Relaxed structures from a DFT study of interstitial H in amorphous In-Ga-Zn oxide (In:Ga:Zn = 1:4:1)

They can include metastable forms and reference structures, such as a clean host or a free molecule. Learned potentials proposed many of the starting structures, and made any amorphous part.

A periodic cell (Ga48HIn12O102Zn12, charge -1), relaxed in r2SCAN:
175
Lattice="12.8583 0 0 0 12.8583 0 0 0 12.8583" pbc="T T T"
Ga 1.665 9.29 0.002
O 2.626 10.967 0.016
Ga 6.155 10.145 0.134
Ga 9.688 2.413 0.239
Ga 11.851 8.229 0.23
Ga 6.508 6.707 0.291
In 1.728 12.854 0.281
Ga 3.429 5.13 0.455
O 7.494 11.412 0.626
O 6.042 1.18 0.697
O 8.158 5.874 0.722
O 11.031 6.467 0.714
Zn 11.644 12.34 0.822
O 11.172 1.535 0.876
O 6.764 8.493 0.86
O 4.136 3.441 0.96
O 1.506 2.123 1.107
Ga 5.071 12.434 1.255
Zn 7.052 4.294 1.486
Ga 9.048 11.331 1.61
O 3.45 0.409 1.719
O 8.611 2.839 1.703
O 5.129 10.581 1.672
O 5.841 5.91 1.831
O 2.001 8.902 1.805
O 0.491 12.245 1.802
Ga 3.122 2.287 1.977
In 12.535 2.61 1.986
O 11.831 8.757 2.14
O 2.998 5.736 2.193
Zn 3.616 9.684 2.333
Zn 7.092 1.517 2.359
Ga 11.311 5.937 2.421
O 10.612 11.878 2.498
O 11.079 4.123 2.587
O 8.886 9.669 2.594
Ga 0.646 8.175 2.767
O 0.21 6.344 2.891
In 6.885 8.751 2.897
Ga 4.579 6.429 3.022
O 8.271 12.779 2.952
O 6.458 3.174 3.061
O 5.657 -0.001 3.172
Ga 9.441 3.481 3.201
Ga 1.633 5.208 3.333
Ga 10.365 8.83 3.279
O 4.692 8.264 3.415
O 0.966 3.518 3.455
O 10.135 6.972 3.461
Ga 0.336 12.73 3.508
Ga 10.071 0.384 3.636
O 11.926 1.237 3.624
O 3.671 2.469 3.758
In 3.745 0.009 4.003
Ga 7.014 11.954 4.041
O 3.399 10.674 4.095
Ga 5.183 3.529 4.253
O 1.809 0.519 4.39
O 9.603 2.06 4.392
O 8.609 4.578 4.372
O 7.252 7.414 4.438
O 6.452 10.229 4.357
O 4.803 5.32 4.461
Ga 8.745 6.351 4.523
O 0.964 8.57 4.515
O 12.827 11.382 4.684
Zn 1.792 2.448 4.851
O 2.209 5.79 4.938
Zn 1.641 10.302 4.906
Ga 4.753 9.616 4.996
O 10.659 9.25 5.129
Zn 11.637 2.325 5.257
O 10.04 12.289 5.276
Ga 11.273 10.944 5.498
O 7.329 12.547 5.795
O 4.571 0.597 5.874
In 0.948 7.064 5.928
Zn 9.168 3.3 6.024
O 11.02 3.955 5.984
O 5.42 3.184 6.125
O 9.05 7.021 6.24
In 3.928 6.06 6.263
O 11.876 6.741 6.348
O 4.715 8.238 6.306
O 12.848 1.502 6.457
O 4.675 10.876 6.469
O 2.411 2.814 6.601
Ga 10.557 7.955 6.598
In 7.097 7.59 6.678
Ga 5.753 12.335 6.718
Ga 8.962 12.742 6.728
Ga 4.013 2.054 6.808
O 1.678 10.692 6.759
O 5.878 5.933 7.021
In 0.612 12.507 7.087
O 8.179 4.315 7.283
Ga 11.623 5.015 7.34
O 11.756 11.261 7.259
O 9.315 1.555 7.36
Ga 6.38 4.175 7.362
O 2.37 6.956 7.363
O 0.585 4.844 7.584
Ga 3.188 11.165 7.637
O 2.575 0.034 7.908
O 6.652 9.217 7.941
O 9.031 11.34 7.928
In 0.716 2.744 8.038
Ga 4.824 8.849 8.127
O 3.745 4.923 8.235
O 10.495 8.759 8.248
H 2.065 8.997 8.388
O 10.527 5.944 8.482
Ga 10.633 10.574 8.527
O 6.266 12.459 8.462
O 4.55 2.004 8.555
Ga 2.013 5.513 8.596
O 11.521 3.328 8.765
Ga 8.878 5.218 8.843
O 7.65 6.66 8.791
Ga 10.021 2.247 8.916
O 4.074 10.279 8.963
O 0.433 0.868 9.136
Zn 5.723 6.04 9.218
In 7.413 10.746 9.181
O 6.025 4.109 9.257
O 4.553 7.519 9.386
Ga 4.058 3.564 9.46
Ga 5.305 0.695 9.622
O 2.016 3.573 9.569
O 8.926 3.535 9.725
Ga 1.631 8.473 9.733
Ga 2.092 0.117 9.79
In 11.137 7.448 9.978
O 1.739 6.591 10.07
O 12.722 8.914 10.072
O 10.613 1.056 10.247
O 1.486 11.234 10.167
O 3.878 12.665 10.224
O 10.889 11.079 10.265
Ga 7.903 7.521 10.431
O 8.252 9.292 10.449
Zn 7.311 3.315 10.711
Zn 11.454 4.033 10.716
O 7.993 12.062 10.706
Ga 12.449 1.148 10.809
O 9.268 6.302 10.791
O 6.259 1.524 10.942
O 12.091 5.824 10.918
Ga 12.699 10.737 10.95
In 3.735 10.799 11.09
Ga 4.478 7.788 11.238
Ga 9.687 12.636 11.249
O 3.916 3.182 11.259
O 6.412 6.899 11.293
O 2.711 8.78 11.302
O 1.964 1.155 11.394
O 12.807 2.83 11.413
Ga 1.858 3.046 11.414
O 5.31 9.429 11.503
Zn 9.626 9.961 11.617
Ga 0.869 6.112 11.652
O 10.542 8.354 11.837
O 12.591 12.527 11.894
Ga 7.037 0.115 12.143
O 10.146 3.953 12.232
O 8.726 1.062 12.305
O 5.4 11.909 12.278
O 6.634 3.827 12.431
O 1.84 4.709 12.405
Ga 5.27 2.622 12.455
Ga 9.649 5.717 12.545
O 4.275 6.561 12.586
O 12.774 9.937 12.648
O 0.713 7.488 12.848
O 10.04 11.465 12.761

A periodic cell (Ga48HIn12O102Zn12, charge -1), relaxed in HSE06:
175
Lattice="12.8583 0 0 0 12.8583 0 0 0 12.8583" pbc="T T T"
Ga 9.685 2.421 0.242
Ga 11.86 8.223 0.22
Ga 6.146 10.153 0.161
In 1.722 0.002 0.289
Ga 6.544 6.736 0.31
Ga 3.424 5.125 0.446
O 7.49 11.417 0.641
O 6.036 1.179 0.695
O 8.169 5.876 0.722
O 11.027 6.472 0.714
Zn 11.629 12.375 0.813
O 11.177 1.566 0.877
O 4.121 3.431 0.939
O 6.771 8.512 0.902
O 1.495 2.118 1.137
Ga 5.063 12.441 1.254
Zn 7.047 4.295 1.47
Ga 9.045 11.329 1.608
O 3.447 0.408 1.716
O 8.618 2.85 1.708
O 5.103 10.597 1.672
O 5.837 5.918 1.812
O 2.001 8.909 1.793
O 0.473 12.266 1.789
Ga 3.123 2.28 1.971
In 12.536 2.607 2.012
O 11.835 8.749 2.136
O 3.005 5.725 2.19
Zn 7.087 1.527 2.356
Ga 11.321 5.946 2.417
Zn 3.618 9.668 2.362
O 10.587 11.912 2.48
O 11.086 4.134 2.58
O 8.897 9.676 2.608
Ga 0.652 8.183 2.76
O 0.219 6.352 2.881
In 6.898 8.762 2.928
Ga 4.583 6.428 3.01
O 8.255 12.79 2.974
O 6.456 3.185 3.061
O 5.638 0 3.181
Ga 9.456 3.489 3.198
Ga 1.636 5.212 3.327
Ga 10.377 8.832 3.281
O 4.705 8.258 3.422
O 0.959 3.533 3.464
O 10.147 6.978 3.464
Ga 0.33 12.726 3.5
Ga 10.056 0.389 3.643
O 11.926 1.232 3.635
O 3.674 2.485 3.745
In 3.739 12.85 4.006
O 3.395 10.666 4.118
Ga 6.997 11.97 4.051
Ga 5.178 3.539 4.247
O 1.813 0.522 4.349
O 9.611 2.07 4.387
O 8.634 4.593 4.365
O 6.437 10.242 4.356
O 4.799 5.329 4.457
Ga 8.759 6.362 4.528
O 7.271 7.428 4.454
O 0.989 8.556 4.508
O 12.808 11.339 4.615
Zn 1.82 2.446 4.829
O 2.212 5.787 4.932
Zn 1.621 10.304 4.926
Ga 4.751 9.62 5.012
O 10.673 9.254 5.131
Zn 11.635 2.293 5.29
O 10.039 12.289 5.278
Ga 11.283 10.954 5.492
O 7.319 12.536 5.811
O 4.566 0.586 5.875
In 0.948 7.053 5.908
Zn 9.171 3.317 6.017
O 11.029 3.939 6.004
O 5.414 3.188 6.118
O 9.056 7.038 6.242
In 3.93 6.077 6.253
O 4.713 8.245 6.316
O 11.89 6.741 6.361
O 12.843 1.472 6.493
O 4.66 10.873 6.489
O 2.407 2.783 6.597
Ga 10.571 7.957 6.594
In 7.107 7.585 6.691
Ga 5.742 12.326 6.729
Ga 8.959 12.738 6.729
Ga 4.017 2.05 6.803
O 1.657 10.726 6.769
O 5.876 5.942 7.012
In 0.599 12.51 7.188
O 8.167 4.318 7.274
Ga 11.629 5.01 7.348
O 2.363 6.945 7.34
O 11.752 11.265 7.253
O 9.316 1.544 7.365
Ga 6.371 4.18 7.353
O 0.584 4.83 7.598
Ga 3.171 11.157 7.657
O 2.577 0.025 7.944
O 6.659 9.216 7.936
O 9.036 11.337 7.927
In 0.72 2.741 8.037
Ga 4.832 8.855 8.132
O 3.745 4.925 8.228
O 10.512 8.754 8.243
H 2.069 8.981 8.371
O 4.56 1.994 8.546
O 10.528 5.935 8.486
Ga 10.637 10.565 8.519
O 6.253 12.437 8.472
Ga 2.017 5.518 8.582
O 11.523 3.317 8.772
Ga 8.877 5.212 8.833
O 7.644 6.646 8.802
Ga 10.021 2.247 8.914
O 4.064 10.268 8.972
O 0.442 0.872 9.151
O 6.016 4.108 9.239
Zn 5.713 6.037 9.201
In 7.431 10.745 9.176
Ga 4.054 3.554 9.445
O 4.574 7.53 9.398
Ga 5.298 0.684 9.624
O 2.028 3.555 9.553
O 8.915 3.533 9.706
Ga 1.631 8.476 9.729
Ga 2.097 0.11 9.822
In 11.146 7.443 9.98
O 1.739 6.59 10.054
O 12.723 8.905 10.061
O 1.461 11.234 10.142
O 10.603 1.05 10.246
O 3.882 12.653 10.243
O 10.893 11.072 10.252
Ga 7.903 7.516 10.434
O 8.25 9.287 10.434
Zn 7.295 3.302 10.692
Zn 11.468 4.035 10.722
O 7.992 12.055 10.71
Ga 12.434 1.146 10.806
O 9.274 6.312 10.794
O 6.256 1.511 10.938
O 12.101 5.829 10.914
Ga 12.695 10.734 10.946
In 3.747 10.792 11.099
O 3.923 3.172 11.24
Ga 4.479 7.787 11.247
O 6.422 6.922 11.324
O 2.708 8.787 11.295
Ga 9.675 12.641 11.254
O 1.977 1.154 11.413
O 12.818 2.821 11.394
Ga 1.864 3.041 11.395
O 5.296 9.426 11.544
Ga 0.881 6.114 11.64
Zn 9.639 9.958 11.593
O 10.556 8.354 11.826
O 12.586 12.53 11.885
Ga 7.035 0.113 12.146
O 10.138 3.954 12.223
O 8.725 1.065 12.311
O 5.408 11.908 12.287
Ga 5.267 2.62 12.446
O 6.637 3.809 12.422
O 1.845 4.703 12.383
Ga 9.655 5.718 12.54
O 4.246 6.553 12.567
O 12.777 9.926 12.633
O 0.717 7.485 12.837
O 2.604 10.982 12.843
O 10.03 11.465 12.751
Ga 1.666 9.297 12.851

A periodic cell (Ga48HIn12O102Zn12, charge -1), relaxed in r2SCAN:
175
Lattice="12.8583 0 0 0 12.8583 0 0 0 12.8583" pbc="T T T"
O 2.582 10.96 0.017
Ga 11.876 8.128 0.098
Ga 6.124 10.185 0.127
In 1.756 0.042 0.323
Ga 9.666 2.463 0.304
Ga 6.43 6.708 0.339
Ga 3.416 5.179 0.591
O 11.028 6.408 0.604
O 7.419 11.51 0.595
O 5.997 1.223 0.738
O 8.111 5.897 0.698
O 11.176 1.614 0.897
O 6.615 8.511 0.882
Zn 11.594 12.482 0.875
O 4.117 3.473 1.048
O 1.495 2.144 1.198
Ga 5.029 12.474 1.277
Zn 7.042 4.332 1.542
Ga 8.984 11.37 1.568
O 3.428 0.445 1.748
O 5.09 10.627 1.663
O 8.6 2.899 1.761
O 2.009 8.897 1.755
O 0.451 12.23 1.786
O 11.773 8.732 1.921
In 12.554 2.704 2.046
O 5.885 5.967 1.985
Ga 3.095 2.324 2.09
O 2.974 5.78 2.335
Ga 11.31 5.938 2.341
Zn 7.053 1.546 2.411
Zn 3.576 9.735 2.353
O 8.774 9.658 2.36
O 10.534 11.925 2.483
O 11.062 4.14 2.601
Ga 0.583 8.187 2.645
O 0.194 6.355 2.825
In 6.824 8.759 2.932
Ga 10.266 8.8 3.01
O 8.228 12.805 3.019
O 6.48 3.223 3.128
Ga 4.562 6.455 3.13
O 5.638 0.037 3.21
Ga 9.418 3.537 3.268
O 10.051 6.948 3.271
O 4.647 8.306 3.464
Ga 0.297 12.791 3.478
O 11.883 1.292 3.61
O 0.998 3.63 3.604
Ga 1.603 5.362 3.579
Ga 10.03 0.406 3.688
O 3.728 2.444 3.837
In 3.738 0.093 4.051
O 3.389 10.749 4.147
Ga 6.965 11.977 4.108
O 1.794 0.623 4.229
Ga 5.179 3.558 4.3
O 0.691 8.761 4.33
O 8.63 4.659 4.44
O 6.364 10.255 4.403
O 9.592 2.103 4.456
O 7.284 7.47 4.511
O 4.677 5.311 4.564
Ga 8.819 6.445 4.556
O 12.795 11.508 4.713
O 10.387 9.274 4.763
Zn 1.543 10.432 4.765
Zn 1.596 2.388 5.019
Ga 4.669 9.611 5.04
O 2.13 6.226 5.115
Zn 11.589 2.395 5.26
Ga 11.225 10.809 5.271
O 10.077 12.289 5.322
O 7.277 12.473 5.89
O 4.501 0.496 6.001
O 11.026 4.068 5.971
Zn 9.182 3.368 6.087
In 1.073 7.78 6.128
O 5.478 3.148 6.159
O 9.197 7.136 6.255
O 4.673 8.204 6.306
O 0.007 1.642 6.428
In 3.864 6.142 6.372
O 12.021 7.035 6.44
Ga 10.636 8.257 6.616
O 1.773 9.76 6.561
O 2.431 2.809 6.664
O 4.561 10.737 6.731
Ga 4.045 2.076 6.807
In 7.209 7.579 6.76
O 11.63 9.91 6.843
Ga 5.678 12.215 6.829
Ga 8.96 12.734 6.758
Ga 11.708 5.305 7.1
O 5.866 5.99 7.078
O 8.16 4.382 7.305
O 9.305 1.562 7.389
Ga 6.364 4.228 7.372
Ga 2.781 10.886 7.544
In 12.725 12.606 7.461
O 0.546 4.857 7.647
O 2.287 7.16 7.746
O 2.059 12.515 7.757
O 6.638 9.254 7.995
O 9.142 11.339 7.959
In 0.676 2.794 8.069
O 3.671 4.894 8.136
Ga 4.816 8.918 8.058
Ga 10.791 10.535 8.406
O 10.597 5.773 8.476
O 10.263 8.671 8.495
O 6.329 12.418 8.515
O 4.439 1.946 8.605
H 0.206 9.108 8.639
Ga 1.963 5.425 8.674
O 7.695 6.69 8.809
Ga 8.91 5.196 8.881
O 3.338 9.707 8.888
Ga 9.976 2.213 8.986
O 11.56 3.116 9.009
In 7.544 10.744 9.227
O 0.493 1.005 9.288
O 5.958 4.134 9.26
Zn 5.78 6.09 9.268
O 4.566 7.554 9.407
O 0.357 8.51 9.385
Ga 4.041 3.579 9.451
Ga 2.264 8.153 9.479
Ga 5.284 0.64 9.626
O 2.023 3.579 9.61
Ga 2.085 0.073 9.71
O 8.837 3.493 9.729
In 11.221 7.321 9.818
O 3.883 12.357 9.763
O 2.096 6.413 10.231
O 11.097 10.948 10.186
O 1.484 11.235 10.224
O 10.558 1.001 10.344
Ga 7.98 7.559 10.45
O 8.215 9.34 10.627
Zn 7.235 3.319 10.732
O 7.95 12.145 10.73
Ga 12.365 1.28 10.849
Zn 11.552 4.041 10.773
O 12.276 5.809 10.805
O 9.272 6.244 10.761
O 6.163 1.529 10.953
In 3.664 10.798 11.105
Ga 12.745 11.016 11.062
O 3.938 3.276 11.282
O 6.447 6.942 11.293
Ga 4.602 7.805 11.297
O 2.812 8.711 11.307
O 2.255 1.096 11.4
O 5.342 9.522 11.43
Ga 9.565 12.724 11.389
Ga 1.954 3.005 11.469
Zn 9.839 9.963 11.474
O 0.053 2.844 11.585
O 10.705 8.308 11.601
Ga 0.993 6.065 11.673
O 12.623 12.678 11.968
Ga 6.938 0.166 12.164
O 10.15 3.939 12.208
O 5.27 11.998 12.258
O 8.638 1.121 12.427
O 12.826 9.829 12.436
Ga 5.22 2.674 12.522
O 6.618 3.836 12.473
O 1.881 4.678 12.521
Ga 9.585 5.673 12.519
O 4.389 6.557 12.687
O 10.056 11.473 12.725
O 0.759 7.444 12.84
Ga 1.7 9.237 12.797

A periodic cell (Ga48HIn12O102Zn12, charge -1), relaxed in HSE06:
175
Lattice="12.8583 0 0 0 12.8583 0 0 0 12.8583" pbc="T T T"
Ga 11.879 8.123 0.095
Ga 6.111 10.192 0.151
In 1.746 0.058 0.322
Ga 9.663 2.471 0.309
Ga 6.432 6.73 0.348
Ga 3.419 5.184 0.593
O 11.017 6.413 0.609
O 7.417 11.509 0.606
O 5.991 1.222 0.737
O 8.103 5.905 0.69
O 11.177 1.645 0.906
O 6.613 8.525 0.915
Zn 11.582 12.517 0.869
O 4.106 3.471 1.033
O 1.484 2.154 1.223
Ga 5.016 12.483 1.276
Zn 7.034 4.334 1.532
Ga 8.987 11.359 1.555
O 3.42 0.453 1.74
O 2.015 8.899 1.732
O 5.062 10.643 1.658
O 8.604 2.915 1.765
O 0.44 12.266 1.773
O 11.787 8.719 1.921
O 5.873 5.965 1.973
Ga 3.096 2.324 2.084
In 12.554 2.7 2.077
O 2.978 5.773 2.341
Ga 11.32 5.942 2.339
Zn 7.047 1.552 2.411
Zn 3.58 9.716 2.375
O 8.792 9.656 2.365
O 10.506 11.961 2.462
O 11.072 4.147 2.602
Ga 0.602 8.175 2.627
O 0.207 6.347 2.811
In 6.841 8.765 2.953
Ga 10.284 8.801 3.011
O 8.21 12.822 3.045
O 6.474 3.227 3.13
Ga 4.566 6.453 3.13
O 5.618 0.033 3.214
Ga 9.431 3.545 3.264
O 10.066 6.953 3.275
O 4.662 8.299 3.468
Ga 0.295 12.791 3.475
O 11.883 1.286 3.622
O 0.992 3.631 3.624
Ga 1.605 5.356 3.586
Ga 10.012 0.412 3.692
O 3.725 2.446 3.828
In 3.732 0.086 4.054
Ga 6.95 11.99 4.117
O 1.796 0.602 4.235
O 3.387 10.743 4.156
Ga 5.173 3.559 4.298
O 0.76 8.715 4.314
O 8.65 4.675 4.431
O 6.357 10.263 4.394
O 9.602 2.115 4.452
O 7.301 7.483 4.522
O 4.682 5.313 4.563
Ga 8.832 6.458 4.555
O 12.781 11.467 4.652
O 10.418 9.276 4.756
Zn 1.535 10.412 4.772
Zn 1.607 2.376 5.024
Ga 4.671 9.612 5.042
O 2.135 6.198 5.13
Zn 11.581 2.386 5.28
Ga 11.221 10.822 5.282
O 10.067 12.291 5.321
O 7.27 12.46 5.904
O 4.511 0.496 5.995
O 11.029 4.068 5.991
Zn 9.178 3.398 6.076
In 1.089 7.762 6.124
O 5.475 3.159 6.158
O 9.205 7.155 6.251
O 4.647 8.207 6.302
O 0.016 1.652 6.439
In 3.874 6.144 6.367
O 12.037 7.035 6.444
Ga 10.655 8.256 6.618
O 1.749 9.749 6.569
O 2.439 2.786 6.672
O 4.551 10.735 6.727
Ga 4.057 2.072 6.806
In 7.23 7.576 6.775
O 11.608 9.921 6.848
Ga 5.668 12.205 6.833
Ga 8.957 12.73 6.763
Ga 11.716 5.307 7.109
O 5.872 6.009 7.074
O 8.148 4.383 7.307
O 9.304 1.551 7.398
Ga 6.354 4.242 7.369
Ga 2.77 10.866 7.544
In 12.731 12.618 7.474
O 0.547 4.854 7.664
O 2.299 7.155 7.741
O 2.063 12.496 7.772
O 6.632 9.245 7.987
O 9.132 11.335 7.964
In 0.682 2.798 8.071
O 3.681 4.889 8.122
Ga 4.811 8.901 8.052
Ga 10.773 10.521 8.41
O 10.598 5.772 8.48
O 10.282 8.656 8.495
O 6.302 12.387 8.525
O 4.464 1.941 8.598
H 0.206 9.104 8.643
Ga 1.979 5.427 8.663
O 7.699 6.682 8.817
Ga 8.913 5.191 8.876
O 3.342 9.697 8.882
Ga 9.979 2.212 8.985
O 11.565 3.102 9.021
In 7.54 10.744 9.223
O 0.503 1.011 9.282
O 5.952 4.141 9.252
Zn 5.787 6.096 9.274
Ga 4.045 3.569 9.439
O 4.576 7.557 9.416
O 0.361 8.492 9.371
Ga 2.26 8.155 9.475
Ga 5.28 0.631 9.632
O 2.04 3.578 9.598
Ga 2.075 0.058 9.718
O 8.834 3.492 9.716
In 11.219 7.315 9.826
O 3.873 12.365 9.799
O 2.094 6.416 10.218
O 11.1 10.941 10.175
O 1.469 11.228 10.22
O 10.553 1.001 10.345
Ga 7.981 7.556 10.453
O 8.221 9.337 10.596
Zn 7.228 3.304 10.718
O 7.948 12.136 10.734
Ga 12.365 1.286 10.833
Zn 11.556 4.046 10.782
O 12.278 5.816 10.81
O 9.273 6.251 10.767
O 6.169 1.515 10.95
In 3.667 10.8 11.118
Ga 12.736 11.025 11.066
O 3.942 3.244 11.266
O 6.45 6.964 11.307
Ga 4.595 7.811 11.301
O 2.808 8.718 11.302
O 2.231 1.096 11.406
Ga 9.556 12.731 11.389
Ga 1.958 3.006 11.452
O 5.325 9.524 11.463
Zn 9.841 9.96 11.458
O 0.062 2.845 11.565
O 10.71 8.308 11.6
Ga 1.001 6.069 11.664
O 12.608 12.687 11.955
Ga 6.938 0.162 12.169
O 10.136 3.945 12.206
O 5.276 11.999 12.266
O 8.639 1.123 12.431
O 12.821 9.824 12.426
Ga 5.219 2.672 12.519
O 6.618 3.823 12.464
O 1.901 4.685 12.498
Ga 9.579 5.677 12.521
O 4.388 6.559 12.682
O 10.047 11.473 12.712
O 0.758 7.445 12.829
Ga 1.694 9.25 12.784
O 2.557 10.981 12.851
